Relaxed surfaces of HgZn4Se5 (C2)

Miller indices refer to the conventional cell with roughly a = 12.8 Å, b = 5.7 Å, c = 12.8 Å, beta = 90.0°. A slab's termination, or an adsorbate's site, needn't be the most stable one. Unless it was free, the lattice is the bulk crystal's, which may come from another functional.

A (21-1) slab (12 Hg, 60 Se and 48 Zn atoms), relaxed in r2SCAN+rVV10 with the first 40 atoms held:
120
Lattice="14.0978 0 0 4.6115 16.5362 0 0 0 24.5413" pbc="T T F"
Se 5.386 7.333 11.117
Se 7.623 0.819 11.198
Zn 3.048 1.601 11.205
Zn 9.913 1.691 11.217
Se 3.126 4.026 11.237
Se 9.893 4.147 11.197
Zn 5.395 4.894 11.194
Zn 12.175 5.037 11.232
Se 12.232 7.486 11.191
Zn 7.653 8.235 11.203
Zn 14.529 8.341 11.235
Se 7.628 10.692 11.209
Se 14.427 10.776 11.201
Zn 9.928 11.553 11.213
Hg 16.946 11.566 11.224
Se 9.953 14.011 11.179
Se 16.779 14.216 11.242
Hg 5.226 14.888 11.186
Zn 12.242 14.898 11.193
Se 0.692 0.986 11.401
Se 4.247 0.729 13.14
Se 11.093 0.882 13.214
Zn 6.514 1.631 13.227
Se 6.489 4.087 13.232
Se 13.288 4.172 13.224
Zn 8.789 4.949 13.237
Hg 1.71 4.962 13.248
Se 8.814 7.407 13.202
Hg 4.087 8.284 13.209
Zn 11.103 8.294 13.216
Se 11.095 10.751 13.221
Zn 6.52 11.533 13.228
Zn 13.385 11.623 13.241
Se 13.365 14.079 13.22
Zn 8.868 14.826 13.218
Zn 13.39 1.737 13.258
Se 15.64 7.612 13.265
Se 6.599 13.958 13.26
Zn 15.647 14.969 13.255
Se 4.164 10.918 13.425
Se 3.071 4.052 6.812
Se 0.739 0.832 6.874
Se 9.788 4.147 7.035
Se 5.231 7.423 7.035
Se 11.966 7.448 6.984
Se 7.58 10.72 7.031
Se 14.348 10.981 6.967
Se 9.885 14.045 7.046
Se 7.505 0.833 7.051
Se 16.932 14.392 7.09
Zn 2.778 1.822 7.598
Zn 5.04 5.125 7.633
Hg 16.655 11.883 7.64
Zn 9.553 1.87 7.69
Zn 11.831 5.178 7.677
Zn 7.296 8.443 7.679
Hg 14.223 8.481 7.654
Zn 9.625 11.759 7.678
Zn 5.006 15.15 7.667
Zn 11.929 15.082 7.693
Hg 1.9 4.921 8.993
Zn 6.486 1.574 9.128
Hg 13.639 1.634 9.065
Zn 8.79 4.909 9.113
Zn 4.214 8.195 9.102
Zn 11.086 8.231 9.113
Zn 6.553 11.481 9.1
Zn 13.389 11.603 9.107
Se 6.525 13.952 9.068
Zn 8.829 14.802 9.103
Zn 15.751 14.961 9.135
Se 4.167 0.738 9.214
Se 11.06 0.86 9.234
Se 6.494 4.042 9.197
Se 13.392 4.289 9.231
Se 8.786 7.376 9.22
Se 4.263 10.643 9.179
Se 11.097 10.7 9.232
Se 13.447 14.061 9.228
Se 15.944 7.561 9.365
Se 7.694 0.794 15.189
Se 0.504 0.96 15.24
Se 9.97 4.128 15.209
Se 12.264 7.45 15.188
Se 7.723 10.657 15.174
Se 14.621 10.781 15.195
Se 9.987 14.013 15.229
Se 16.861 14.086 15.206
Zn 9.995 1.663 15.294
Zn 12.269 4.987 15.319
Se 5.467 7.344 15.299
Zn 7.758 8.205 15.313
Zn 10.006 11.536 15.308
Zn 12.29 14.863 15.312
Hg 3.118 1.571 15.442
Se 3.049 4.242 15.435
Zn 5.424 4.905 15.351
Zn 14.555 8.319 15.358
Zn 16.934 11.641 15.397
Hg 5.34 14.844 15.474
Zn 13.123 11.849 16.727
Zn 15.389 15.163 16.743
Zn 6.291 1.856 16.806
Zn 13.066 1.944 16.763
Zn 8.512 5.204 16.769
Zn 15.419 5.205 16.771
Hg 3.699 8.474 16.825
Zn 10.811 8.524 16.751
Hg 6.134 11.813 16.889
Zn 8.622 15.094 16.866
Se 11.007 0.916 17.373
Se 6.479 4.146 17.409
Se 13.329 4.232 17.363
Se 8.773 7.486 17.403
Se 15.488 7.488 17.431
Se 11.071 10.812 17.368
Se 13.334 14.132 17.379
Se 3.786 10.969 17.527
Se 4.336 0.783 17.639
Se 6.574 14.24 17.717

A (112) slab (6 Hg, 30 Se and 24 Zn atoms), relaxed in r2SCAN+rVV10 with the first 20 atoms held:
60
Lattice="7.0004 0 0 -2.2452 16.5779 0 0 0 24.6319" pbc="T T F"
Se 0.558 15.583 11.135
Se 5.283 12.403 11.21
Zn 0.614 13.155 11.169
Se 0.663 5.845 11.316
Zn 2.975 6.676 11.324
Se 2.974 9.126 11.261
Zn 5.29 9.948 11.254
Hg 3.026 16.556 11.258
Zn 0.633 3.394 11.375
Se 5.342 2.601 11.47
Se 1.824 12.346 13.128
Se -0.535 9.1 13.239
Zn 4.115 13.175 13.223
Hg 1.739 0.036 13.31
Se 4.145 5.872 13.327
Zn -0.523 6.647 13.311
Zn 1.784 9.907 13.255
Se 1.82 2.674 13.379
Zn 4.142 3.424 13.415
Se 4.059 15.601 13.497
Se 5.105 2.343 6.815
Se 0.563 15.731 7.038
Se 0.587 6.069 7.145
Se 2.941 9.208 7.126
Se 5.269 12.425 7.073
Zn 4.906 0.109 7.614
Hg 0.246 3.569 7.624
Zn 0.325 13.45 7.697
Zn 2.702 6.949 7.814
Zn 5.026 10.162 7.76
Hg 4.173 3.194 9.116
Zn 4.184 13.171 9.118
Se 4.21 15.627 9.081
Zn -0.492 16.473 9.095
Zn 1.862 9.925 9.184
Se 1.85 12.382 9.207
Se 4.192 5.888 9.333
Zn -0.469 6.671 9.258
Se -0.472 9.133 9.308
Se 1.681 2.325 9.435
Se 2.958 9.092 15.245
Se 5.226 12.29 15.195
Se 5.342 2.512 15.349
Se 0.647 5.823 15.295
Zn 5.317 9.859 15.314
Zn 0.652 3.369 15.447
Zn 2.975 6.64 15.378
Zn 5.316 0.043 15.533
Hg 0.75 13.072 15.486
Se 0.787 15.772 15.513
Zn 3.811 3.599 16.835
Zn -0.894 6.87 16.793
Zn 1.478 10.066 16.85
Zn 1.504 0.342 16.913
Hg 3.819 13.538 17.043
Se 4.036 5.891 17.432
Se -0.655 9.15 17.397
Se 1.735 2.641 17.493
Se 4.172 16.021 17.62
Se 1.701 12.235 17.795
